Relaxed structures from a DFT study of Si on Ga's site at the threading edge (a-type) dislocation in GaN (P63mc)

They can include metastable forms and reference structures, such as a clean host or a free molecule. Learned potentials proposed many of the starting structures, and made any amorphous part.

The defect in the dipole's cell (Ga339N340Si, charge +1), relaxed in r2SCAN:
680
Lattice="27.1075 0 -0.0001 1.6682 27.6389 -0.0003 0 0 10.3674" pbc="T T T"
Ga 19.437 0.189 0.002
Ga 22.792 0.185 0
Ga 16.037 0.357 0.002
Ga 26.203 0.353 0.001
Ga 2.509 0.543 0
Ga 12.647 0.546 0
Ga 5.906 0.702 -0.001
Ga 9.265 0.706 -0.001
Ga 22.711 11.156 0.001
Ga 25.772 11.242 -0.001
Ga 21.186 13.927 0.004
Ga 24.231 13.956 0.007
Ga 18.169 14.069 -0.001
Ga 27.227 14.168 -0.001
Ga 19.71 16.765 0.015
Ga 25.686 16.875 0.011
Ga 1.54 17.159 0
Ga 18.436 19.795 0.017
Ga 26.993 19.87 0.007
Ga 15.413 19.982 0.002
Ga 2.949 20.052 0
Ga 12.328 20.114 -0.001
Ga 17.315 22.644 0.008
Ga 14.077 22.807 0
Ga 22.78 25.032 0.015
Ga 26.266 25.248 0.005
Ga 19.274 25.251 0.014
Ga 2.571 25.448 0.001
Ga 15.895 25.423 0.002
Ga 5.928 25.592 -0.001
Ga 9.244 25.641 -0.001
Ga 12.553 25.58 -0.001
Ga 21.305 19.276 0.071
Ga 20.421 22.56 0.126
N 21.161 8.39 1.947
N 24.294 8.412 1.946
N 18.036 8.456 1.946
N 27.406 8.529 1.944
N 14.946 8.601 1.943
N 3.336 8.744 1.936
N 11.933 8.817 1.931
N 6.162 9.152 1.888
N 9.118 9.201 1.881
N 19.649 11.21 1.94
N 22.709 11.174 1.94
N 25.761 11.261 1.939
N 16.618 11.353 1.939
N 1.658 11.467 1.937
N 13.627 11.562 1.934
N 4.589 11.781 1.921
N 10.693 11.837 1.917
N 7.635 11.93 1.913
N 21.192 13.956 1.935
N 24.218 13.983 1.937
N 18.187 14.099 1.936
N 27.205 14.191 1.937
N 15.209 14.321 1.937
N 3.061 14.468 1.933
N 12.231 14.539 1.931
N 6.1 14.634 1.929
N 9.183 14.655 1.928
N 22.713 16.68 1.888
N 19.733 16.817 1.939
N 25.667 16.893 1.941
N 16.779 17.079 1.938
N 1.521 17.181 1.939
N 13.781 17.271 1.938
N 4.559 17.353 1.938
N 7.643 17.422 1.937
N 10.731 17.393 1.937
N 21.316 19.518 1.867
N 24.093 19.543 1.88
N 18.423 19.821 1.943
N 27.003 19.883 1.945
N 15.407 19.997 1.943
N 2.952 20.059 1.942
N 12.326 20.122 1.943
N 6.067 20.157 1.943
N 9.203 20.177 1.943
N 19.438 0.16 1.971
N 22.787 0.153 1.97
N 16.04 0.327 1.965
N 26.198 0.315 1.964
N 2.505 0.507 1.963
N 12.65 0.515 1.964
N 5.904 0.679 1.968
N 9.264 0.685 1.968
N 17.813 2.932 1.962
N 21.125 2.877 1.961
N 24.442 2.915 1.962
N 0.71 3.057 1.961
N 14.451 3.087 1.961
N 4.129 3.254 1.966
N 11.047 3.285 1.966
N 7.592 3.46 1.979
N 19.516 5.635 1.955
N 22.766 5.62 1.955
N 16.252 5.726 1.956
N 26.038 5.686 1.957
N 2.257 5.84 1.96
N 12.938 5.894 1.959
N 5.676 6.111 1.971
N 9.525 6.169 1.969
N 20.54 22.457 1.955
N 24.929 22.466 1.953
N 17.318 22.627 1.959
N 28.221 22.687 1.951
N 4.367 22.831 1.952
N 14.073 22.797 1.954
N 7.609 22.903 1.952
N 10.841 22.891 1.953
N 22.775 24.991 1.988
N 19.284 25.216 1.974
N 26.263 25.209 1.97
N 2.568 25.415 1.961
N 15.897 25.395 1.963
N 5.925 25.568 1.96
N 9.242 25.622 1.961
N 12.553 25.56 1.961
Ga 19.459 2.019 2.591
Ga 22.785 2.013 2.591
Ga 16.095 2.167 2.591
Ga 26.159 2.155 2.592
Ga 2.459 2.344 2.594
Ga 12.708 2.357 2.593
Ga 5.891 2.534 2.597
Ga 9.292 2.544 2.596
Ga 21.136 4.723 2.59
Ga 17.862 4.778 2.589
Ga 24.414 4.759 2.59
Ga 0.629 4.891 2.591
Ga 14.552 4.923 2.589
Ga 4.021 5.086 2.596
Ga 11.167 5.123 2.593
Ga 7.581 5.322 2.633
Ga 19.577 7.475 2.591
Ga 22.735 7.46 2.591
Ga 25.891 7.522 2.592
Ga 16.438 7.565 2.59
Ga 1.905 7.661 2.592
Ga 13.344 7.715 2.59
Ga 4.935 7.873 2.592
Ga 10.344 7.923 2.588
Ga 21.169 10.22 2.592
Ga 24.262 10.243 2.592
Ga 18.089 10.291 2.591
Ga 15.051 10.441 2.588
Ga 27.329 10.362 2.591
Ga 3.232 10.58 2.587
Ga 12.061 10.653 2.583
Ga 6.149 10.945 2.584
Ga 9.145 10.983 2.582
Ga 19.649 13.031 2.591
Ga 22.712 12.99 2.592
Ga 25.771 13.082 2.592
Ga 16.63 13.188 2.587
Ga 1.665 13.3 2.587
Ga 13.649 13.402 2.584
Ga 4.625 13.591 2.587
Ga 10.678 13.644 2.586
Ga 7.648 13.726 2.586
Ga 21.19 15.761 2.584
Ga 24.24 15.788 2.588
Ga 18.177 15.926 2.585
Ga 27.236 16.015 2.59
Ga 15.216 16.162 2.586
Ga 3.092 16.292 2.589
Ga 6.12 16.449 2.588
Ga 12.222 16.362 2.587
Ga 9.181 16.47 2.588
Ga 22.681 18.465 2.555
Ga 19.802 18.663 2.558
Ga 25.647 18.703 2.591
Ga 16.855 18.921 2.59
Ga 1.485 19.012 2.593
Ga 13.829 19.104 2.588
Ga 4.539 19.179 2.589
Ga 7.641 19.247 2.588
Ga 10.749 19.22 2.588
Ga 18.915 21.623 2.567
Ga 26.692 21.695 2.59
Ga 15.644 21.823 2.582
Ga 2.79 21.883 2.587
Ga 6.01 21.986 2.587
Ga 9.222 22.009 2.587
Ga 12.429 21.952 2.586
Ga 20.952 24.2 2.591
Ga 24.593 24.287 2.6
Ga 17.535 24.457 2.583
Ga 28.033 24.51 2.591
Ga 14.182 24.632 2.587
Ga 4.286 24.662 2.589
Ga 7.596 24.739 2.589
Ga 10.882 24.728 2.588
Ga 22.773 26.887 2.593
Ga 19.364 27.047 2.591
Ga 26.2 27.053 2.592
Ga 2.511 27.248 2.592
Ga 15.969 27.233 2.59
Ga 5.906 27.41 2.591
Ga 12.591 27.404 2.59
Ga 9.253 27.468 2.591
Ga 7.655 8.442 2.713
Ga 23.708 21.209 2.694
N 21.138 4.736 4.548
N 17.866 4.792 4.548
N 24.413 4.777 4.548
N 0.624 4.915 4.549
N 14.561 4.941 4.548
N 19.581 7.476 4.538
N 22.734 7.463 4.539
N 25.884 7.524 4.537
N 16.45 7.56 4.535
N 1.888 7.656 4.531
N 13.368 7.702 4.528
N 4.905 7.85 4.521
N 10.385 7.894 4.516
N 7.662 8.149 4.507
N 21.169 10.216 4.534
N 24.265 10.238 4.534
N 18.088 10.28 4.533
N 15.048 10.423 4.529
N 27.334 10.351 4.532
N 3.242 10.563 4.526
N 12.056 10.634 4.523
N 6.166 10.901 4.503
N 9.134 10.944 4.498
N 19.645 13.021 4.529
N 22.716 12.983 4.529
N 25.782 13.071 4.53
N 16.62 13.168 4.528
N 1.681 13.283 4.528
N 13.637 13.381 4.527
N 4.643 13.568 4.519
N 10.666 13.622 4.517
N 7.65 13.705 4.513
N 21.194 15.747 4.528
N 24.25 15.777 4.528
N 18.167 15.903 4.521
N 27.244 16.001 4.527
N 15.209 16.141 4.53
N 3.102 16.274 4.528
N 12.213 16.344 4.527
N 6.125 16.434 4.525
N 9.178 16.456 4.525
N 22.714 18.42 4.468
N 19.772 18.617 4.499
N 25.627 18.699 4.529
N 16.864 18.9 4.535
N 1.474 18.997 4.537
N 13.832 19.089 4.535
N 4.535 19.17 4.535
N 7.64 19.24 4.534
N 10.749 19.211 4.535
N 18.895 21.607 4.541
N 15.654 21.818 4.547
N 2.776 21.887 4.546
N 6.005 21.991 4.544
N 9.223 22.012 4.544
N 12.435 21.953 4.545
N 19.459 2.038 4.557
N 22.788 2.034 4.556
N 16.098 2.191 4.554
N 26.16 2.185 4.553
N 2.459 2.377 4.557
N 12.709 2.385 4.557
N 5.892 2.558 4.566
N 9.291 2.565 4.566
N 4.017 5.115 4.558
N 11.174 5.146 4.557
N 7.587 5.332 4.59
N 23.511 21.277 4.551
N 26.651 21.697 4.55
N 20.972 24.252 4.563
N 24.591 24.303 4.57
N 17.54 24.476 4.557
N 28.025 24.529 4.556
N 14.186 24.647 4.553
N 4.282 24.681 4.552
N 10.883 24.742 4.551
N 7.596 24.754 4.551
N 22.777 26.905 4.568
N 19.37 27.075 4.559
N 26.201 27.083 4.558
N 2.51 27.28 4.555
N 15.97 27.26 4.556
N 5.906 27.436 4.557
N 12.591 27.426 4.557
N 9.253 27.489 4.557
Ga 19.438 0.19 5.186
Ga 22.792 0.186 5.184
Ga 16.036 0.358 5.187
Ga 26.203 0.353 5.185
Ga 2.509 0.543 5.184
Ga 12.647 0.546 5.184
Ga 5.906 0.702 5.183
Ga 9.265 0.706 5.183
Ga 21.126 2.897 5.181
Ga 24.445 2.941 5.181
Ga 17.811 2.956 5.181
Ga 0.712 3.09 5.181
Ga 14.451 3.114 5.18
Ga 4.131 3.29 5.181
Ga 11.047 3.318 5.179
Ga 7.593 3.471 5.182
Ga 19.517 5.643 5.178
Ga 22.765 5.63 5.179
Ga 16.256 5.734 5.175
Ga 26.035 5.698 5.177
Ga 2.252 5.854 5.173
Ga 12.944 5.903 5.169
Ga 5.68 6.135 5.169
Ga 9.52 6.2 5.165
Ga 18.037 8.445 5.18
Ga 21.16 8.383 5.181
Ga 24.294 8.405 5.181
Ga 27.404 8.516 5.181
Ga 14.951 8.583 5.179
Ga 3.333 8.723 5.18
Ga 11.944 8.793 5.176
Ga 6.2 9.095 5.159
Ga 9.095 9.146 5.153
Ga 19.643 11.192 5.183
Ga 22.711 11.157 5.184
Ga 25.772 11.242 5.183
Ga 16.607 11.331 5.18
Ga 1.673 11.444 5.179
Ga 13.618 11.537 5.176
Ga 4.615 11.751 5.173
Ga 10.676 11.808 5.171
Ga 7.64 11.904 5.17
Ga 21.188 13.93 5.182
Ga 24.229 13.959 5.183
Ga 18.17 14.072 5.181
Ga 27.228 14.168 5.182
Ga 15.191 14.295 5.178
Ga 3.086 14.443 5.179
Ga 12.214 14.515 5.178
Ga 6.113 14.616 5.177
Ga 9.179 14.638 5.176
Ga 22.72 16.657 5.189
Ga 19.713 16.774 5.175
Ga 25.686 16.877 5.179
Ga 16.763 17.055 5.183
Ga 1.54 17.158 5.184
Ga 4.571 17.338 5.182
Ga 13.769 17.251 5.181
Ga 7.646 17.411 5.18
Ga 10.725 17.379 5.181
Ga 24.059 19.562 5.169
Ga 18.433 19.8 5.188
Ga 26.995 19.874 5.18
Ga 15.412 19.983 5.185
Ga 2.951 20.053 5.184
Ga 12.327 20.115 5.183
Ga 6.068 20.154 5.183
Ga 9.204 20.174 5.182
Ga 24.891 22.466 5.166
Ga 17.312 22.647 5.191
Ga 28.211 22.699 5.179
Ga 4.367 22.844 5.182
Ga 14.077 22.807 5.183
Ga 7.61 22.913 5.182
Ga 10.844 22.9 5.182
Ga 22.782 25.033 5.199
Ga 26.267 25.249 5.188
Ga 19.273 25.253 5.198
Ga 2.571 25.449 5.185
Ga 15.895 25.424 5.185
Ga 5.929 25.592 5.183
Ga 9.244 25.641 5.183
Ga 12.553 25.58 5.183
Ga 21.3 19.267 5.312
Ga 20.42 22.563 5.295
N 16.043 0.321 7.15
N 26.197 0.312 7.148
N 2.504 0.506 7.147
N 12.651 0.514 7.148
N 17.814 2.931 7.146
N 21.125 2.876 7.145
N 24.441 2.914 7.145
N 0.709 3.056 7.145
N 14.452 3.085 7.145
N 4.129 3.254 7.149
N 11.048 3.284 7.149
N 19.516 5.635 7.139
N 22.766 5.621 7.139
N 16.253 5.726 7.14
N 26.037 5.686 7.14
N 2.256 5.841 7.144
N 12.938 5.893 7.143
N 21.161 8.392 7.13
N 24.294 8.415 7.13
N 18.038 8.459 7.13
N 27.404 8.532 7.128
N 14.947 8.6 7.126
N 3.336 8.744 7.119
N 11.933 8.816 7.115
N 6.162 9.152 7.072
N 9.119 9.202 7.065
N 19.654 11.218 7.124
N 22.709 11.181 7.124
N 25.757 11.269 7.124
N 16.618 11.352 7.122
N 1.657 11.467 7.12
N 13.628 11.562 7.118
N 4.588 11.781 7.105
N 10.693 11.838 7.101
N 7.635 11.931 7.097
N 21.205 13.98 7.116
N 24.206 14.008 7.117
N 18.187 14.094 7.118
N 27.204 14.191 7.12
N 15.211 14.321 7.121
N 3.059 14.469 7.117
N 12.232 14.539 7.115
N 6.099 14.634 7.113
N 9.183 14.655 7.112
N 19.725 16.798 7.102
N 25.672 16.887 7.111
N 16.782 17.079 7.124
N 1.518 17.182 7.123
N 13.782 17.272 7.121
N 4.557 17.353 7.121
N 7.642 17.422 7.12
N 10.731 17.393 7.121
N 21.369 19.35 7.148
N 23.998 19.447 7.141
N 18.453 19.811 7.119
N 26.969 19.877 7.124
N 15.415 19.997 7.126
N 2.942 20.059 7.127
N 12.329 20.121 7.127
N 6.064 20.156 7.127
N 9.202 20.177 7.127
N 20.568 22.417 7.127
N 24.929 22.442 7.128
N 17.326 22.62 7.143
N 28.217 22.682 7.136
N 4.366 22.83 7.136
N 14.076 22.796 7.138
N 7.609 22.902 7.136
N 10.842 22.891 7.137
N 2.567 25.413 7.145
N 15.9 25.392 7.146
N 5.925 25.568 7.144
N 9.242 25.621 7.145
N 12.554 25.559 7.145
N 22.786 0.15 7.154
N 19.44 0.156 7.154
N 5.904 0.678 7.152
N 9.264 0.684 7.152
N 7.592 3.46 7.163
N 5.675 6.111 7.155
N 9.525 6.168 7.153
N 22.724 16.817 7.154
N 22.777 24.982 7.172
N 19.291 25.2 7.158
N 26.259 25.2 7.154
Si 22.68 18.476 7.739
Ga 19.459 2.017 7.775
Ga 22.785 2.011 7.775
Ga 16.097 2.164 7.775
Ga 26.159 2.153 7.776
Ga 2.459 2.343 7.778
Ga 12.708 2.356 7.777
Ga 5.891 2.534 7.781
Ga 9.292 2.544 7.78
Ga 21.136 4.722 7.774
Ga 17.863 4.778 7.773
Ga 24.414 4.759 7.774
Ga 0.629 4.891 7.774
Ga 14.552 4.922 7.772
Ga 4.021 5.087 7.78
Ga 11.168 5.122 7.777
Ga 7.581 5.321 7.817
Ga 19.578 7.476 7.775
Ga 22.735 7.46 7.775
Ga 25.89 7.524 7.775
Ga 16.44 7.566 7.774
Ga 1.904 7.662 7.776
Ga 13.344 7.715 7.773
Ga 4.935 7.873 7.776
Ga 10.344 7.923 7.772
Ga 21.17 10.223 7.776
Ga 24.26 10.245 7.776
Ga 18.092 10.295 7.774
Ga 15.051 10.44 7.772
Ga 27.326 10.366 7.775
Ga 3.231 10.58 7.771
Ga 12.061 10.653 7.767
Ga 6.148 10.945 7.768
Ga 9.145 10.984 7.765
Ga 19.656 13.041 7.773
Ga 22.713 12.996 7.778
Ga 25.764 13.091 7.774
Ga 16.63 13.185 7.771
Ga 1.663 13.3 7.771
Ga 13.65 13.403 7.768
Ga 4.624 13.592 7.771
Ga 10.678 13.644 7.769
Ga 7.647 13.726 7.769
Ga 21.183 15.778 7.775
Ga 24.253 15.801 7.782
Ga 18.173 15.914 7.77
Ga 27.239 16.012 7.775
Ga 15.216 16.163 7.77
Ga 3.091 16.293 7.773
Ga 6.119 16.449 7.772
Ga 12.223 16.363 7.771
Ga 9.181 16.471 7.771
Ga 19.767 18.609 7.773
Ga 25.649 18.678 7.788
Ga 16.862 18.924 7.772
Ga 1.472 19.013 7.774
Ga 13.833 19.104 7.772
Ga 4.533 19.179 7.773
Ga 7.64 19.247 7.772
Ga 10.751 19.22 7.772
Ga 18.921 21.616 7.754
Ga 26.693 21.692 7.781
Ga 15.647 21.823 7.767
Ga 2.789 21.883 7.772
Ga 6.009 21.986 7.771
Ga 9.222 22.008 7.771
Ga 12.431 21.952 7.77
Ga 20.961 24.178 7.771
Ga 24.591 24.276 7.782
Ga 17.536 24.452 7.768
Ga 28.032 24.506 7.775
Ga 14.183 24.631 7.771
Ga 4.286 24.662 7.773
Ga 7.596 24.738 7.773
Ga 10.882 24.728 7.772
Ga 22.773 26.882 7.777
Ga 19.368 27.038 7.774
Ga 26.198 27.048 7.776
Ga 2.51 27.247 7.776
Ga 15.97 27.231 7.774
Ga 5.905 27.41 7.775
Ga 12.592 27.404 7.774
Ga 9.253 27.468 7.775
Ga 7.655 8.442 7.896
Ga 23.706 21.214 7.882
N 22.712 18.417 9.499
N 19.459 2.037 9.74
N 22.788 2.034 9.74
N 16.099 2.19 9.737
N 26.16 2.185 9.737
N 2.459 2.377 9.74
N 12.709 2.384 9.741
N 5.892 2.558 9.75
N 9.291 2.565 9.749
N 21.138 4.736 9.732
N 17.866 4.792 9.731
N 24.413 4.777 9.732
N 0.624 4.915 9.732
N 14.561 4.94 9.732
N 4.017 5.115 9.741
N 11.174 5.146 9.74
N 19.581 7.475 9.722
N 22.734 7.462 9.722
N 25.884 7.524 9.72
N 16.45 7.56 9.718
N 1.888 7.655 9.714
N 13.368 7.701 9.712
N 4.905 7.85 9.704
N 10.385 7.894 9.699
N 7.662 8.149 9.69
N 21.169 10.215 9.717
N 24.265 10.238 9.717
N 18.087 10.28 9.715
N 15.048 10.422 9.713
N 27.335 10.351 9.714
N 3.242 10.563 9.71
N 12.056 10.634 9.706
N 6.166 10.901 9.686
N 9.134 10.944 9.681
N 19.645 13.019 9.71
N 22.717 12.984 9.714
N 25.781 13.071 9.711
N 16.619 13.167 9.712
N 1.68 13.283 9.712
N 13.636 13.381 9.71
N 4.642 13.568 9.703
N 10.665 13.622 9.701
N 7.65 13.705 9.697
N 21.181 15.74 9.698
N 24.262 15.77 9.703
N 18.167 15.9 9.708
N 27.242 16.002 9.713
N 15.209 16.141 9.713
N 3.102 16.274 9.712
N 12.213 16.344 9.711
N 6.124 16.435 9.709
N 9.177 16.456 9.709
N 19.755 18.59 9.688
N 25.626 18.691 9.711
N 16.865 18.902 9.716
N 1.47 18.998 9.717
N 13.833 19.089 9.718
N 4.534 19.17 9.718
N 7.639 19.24 9.718
N 10.75 19.211 9.718
N 23.495 21.289 9.719
N 18.902 21.6 9.725
N 26.645 21.694 9.739
N 15.655 21.818 9.731
N 2.775 21.886 9.73
N 6.004 21.991 9.728
N 9.222 22.012 9.727
N 12.436 21.953 9.728
N 20.973 24.244 9.742
N 17.541 24.473 9.74
N 28.024 24.527 9.739
N 14.187 24.646 9.736
N 4.282 24.681 9.736
N 10.883 24.742 9.734
N 7.595 24.754 9.734
N 19.37 27.072 9.741
N 26.2 27.082 9.741
N 2.51 27.279 9.739
N 15.971 27.259 9.739
N 5.906 27.436 9.74
N 12.591 27.426 9.74
N 9.253 27.488 9.741
N 7.587 5.332 9.774
N 24.59 24.3 9.751
N 22.776 26.904 9.752
Ga 9.52 6.2 10.348
Ga 6.2 9.095 10.342
Ga 9.095 9.146 10.337
Ga 22.717 16.638 10.341
Ga 24.061 19.578 10.332
Ga 21.125 2.897 10.365
Ga 24.445 2.941 10.364
Ga 17.811 2.955 10.364
Ga 0.712 3.089 10.365
Ga 14.451 3.113 10.363
Ga 4.131 3.289 10.365
Ga 11.047 3.318 10.363
Ga 7.593 3.471 10.366
Ga 19.517 5.642 10.362
Ga 22.765 5.629 10.363
Ga 16.256 5.734 10.359
Ga 26.035 5.698 10.361
Ga 2.252 5.854 10.357
Ga 12.944 5.903 10.353
Ga 5.68 6.135 10.352
Ga 18.037 8.445 10.363
Ga 21.16 8.382 10.365
Ga 24.294 8.405 10.365
Ga 27.405 8.516 10.365
Ga 14.951 8.583 10.362
Ga 3.333 8.723 10.363
Ga 11.944 8.793 10.359
Ga 19.643 11.191 10.366
Ga 16.607 11.33 10.364
Ga 1.673 11.444 10.363
Ga 13.618 11.537 10.36
Ga 4.615 11.751 10.357
Ga 10.676 11.808 10.355
Ga 7.64 11.904 10.354
Ga 15.191 14.295 10.362
Ga 3.086 14.443 10.363
Ga 12.214 14.515 10.361
Ga 6.113 14.616 10.361
Ga 9.178 14.638 10.36
Ga 16.764 17.055 10.365
Ga 4.571 17.338 10.366
Ga 13.769 17.251 10.365
Ga 7.646 17.411 10.364
Ga 10.725 17.379 10.364
Ga 6.067 20.154 10.366
Ga 9.203 20.174 10.365
Ga 24.882 22.468 10.362
Ga 28.209 22.698 10.364
Ga 4.366 22.844 10.366
Ga 7.61 22.913 10.365
Ga 10.844 22.9 10.365
